Relaxed crystal structures

YHfN2Cl (P3m1), relaxed in r2SCAN:
{"group": "P3m1", "cell": {"a": 3.67, "c": 7.512}, "sites": [["Cl", "1a", 0, 0, 0], ["Y", "1b", "1/3", "2/3", 0.2557], ["N", "1b", "1/3", "2/3", 0.6229], ["Hf", "1c", "2/3", "1/3", 0.6114], ["N", "1c", "2/3", "1/3", 0.348]]}

YHfONTe (P-3m1), relaxed in r2SCAN:
{"group": "P-3m1", "cell": {"a": 3.774, "c": 14.259}, "sites": [["Y", "2d", "1/3", "2/3", 0.8989], ["O", "2d", "1/3", "2/3", 0.0611], ["Te", "2c", 0, 0, 0.2599], ["Hf", "2d", "1/3", "2/3", 0.4128], ["N", "2d", "1/3", "2/3", 0.5605]]}

KYHf2N4 (R-3m), relaxed in r2SCAN:
{"group": "R-3m", "cell": {"a": 3.309, "c": 35.586}, "sites": [["Y", "3a", 0, 0, 0], ["K", "3b", 0, 0, 0.5], ["Hf", "6c", 0, 0, 0.2534], ["N", "6c", 0, 0, 0.3734], ["N", "6c", 0, 0, 0.1063]]}

KYHf3CN4 (R3m), relaxed in r2SCAN:
{"group": "R3m", "cell": {"a": 3.307, "c": 43.641}, "sites": [["K", "3a", 0, 0, 0], ["N", "3a", 0, 0, 0.7166], ["Hf", "3a", 0, 0, 0.4045], ["N", "3a", 0, 0, 0.1039], ["Y", "3a", 0, 0, 0.803], ["N", "3a", 0, 0, 0.5027], ["Hf", "3a", 0, 0, 0.2011], ["C", "3a", 0, 0, 0.8947], ["Hf", "3a", 0, 0, 0.5964], ["N", "3a", 0, 0, 0.2849]]}

NaY2Hf4C2N5 (R-3m), relaxed in r2SCAN:
{"group": "R-3m", "cell": {"a": 3.318, "c": 57.985}, "sites": [["Na", "3b", 0, 0, 0.5], ["Y", "6c", 0, 0, 0.3582], ["Hf", "6c", 0, 0, 0.0735], ["Hf", "6c", 0, 0, 0.2134], ["C", "6c", 0, 0, 0.4269], ["N", "3a", 0, 0, 0], ["N", "6c", 0, 0, 0.2838], ["N", "6c", 0, 0, 0.1362]]}

NaY2Hf4C2N5 (R-3m), relaxed in PBEsol:
{"group": "R-3m", "cell": {"a": 3.297, "c": 57.634}, "sites": [["Na", "3b", 0, 0, 0.5], ["Y", "6c", 0, 0, 0.3582], ["Hf", "6c", 0, 0, 0.0732], ["Hf", "6c", 0, 0, 0.2137], ["C", "6c", 0, 0, 0.4268], ["N", "3a", 0, 0, 0], ["N", "6c", 0, 0, 0.2839], ["N", "6c", 0, 0, 0.136]]}

K2YHf2O2N3 (R-3m), relaxed in r2SCAN:
{"group": "R-3m", "cell": {"a": 3.318, "c": 45.942}, "sites": [["Y", "3a", 0, 0, 0], ["O", "6c", 0, 0, 0.3071], ["K", "6c", 0, 0, 0.4021], ["N", "6c", 0, 0, 0.1155], ["Hf", "6c", 0, 0, 0.1974], ["N", "3b", 0, 0, 0.5]]}

KYHf3CN4 (R-3m), relaxed in r2SCAN:
{"group": "R-3m", "cell": {"a": 3.306, "c": 87.36}, "sites": [["N", "3a", 0, 0, 0], ["Y", "6c", 0, 0, 0.3499], ["N", "6c", 0, 0, 0.3004], ["Hf", "6c", 0, 0, 0.0488], ["C", "6c", 0, 0, 0.3955], ["Hf", "6c", 0, 0, 0.2536], ["N", "6c", 0, 0, 0.0906], ["K", "6c", 0, 0, 0.4484], ["N", "6c", 0, 0, 0.1936], ["Hf", "6c", 0, 0, 0.1505], ["N", "3b", 0, 0, 0.5]]}

KYHf3CN4 (P63mc), relaxed in r2SCAN:
{"group": "P6_3mc", "cell": {"a": 3.306, "c": 29.095}, "sites": [["K", "2b", "1/3", "2/3", 0], ["N", "2b", "1/3", "2/3", 0.5748], ["Hf", "2a", 0, 0, 0.1068], ["N", "2b", "1/3", "2/3", 0.1559], ["Y", "2b", "1/3", "2/3", 0.7045], ["N", "2a", 0, 0, 0.2541], ["Hf", "2b", "1/3", "2/3", 0.3017], ["C", "2b", "1/3", "2/3", 0.8421], ["Hf", "2a", 0, 0, 0.3945], ["N", "2b", "1/3", "2/3", 0.4273]]}
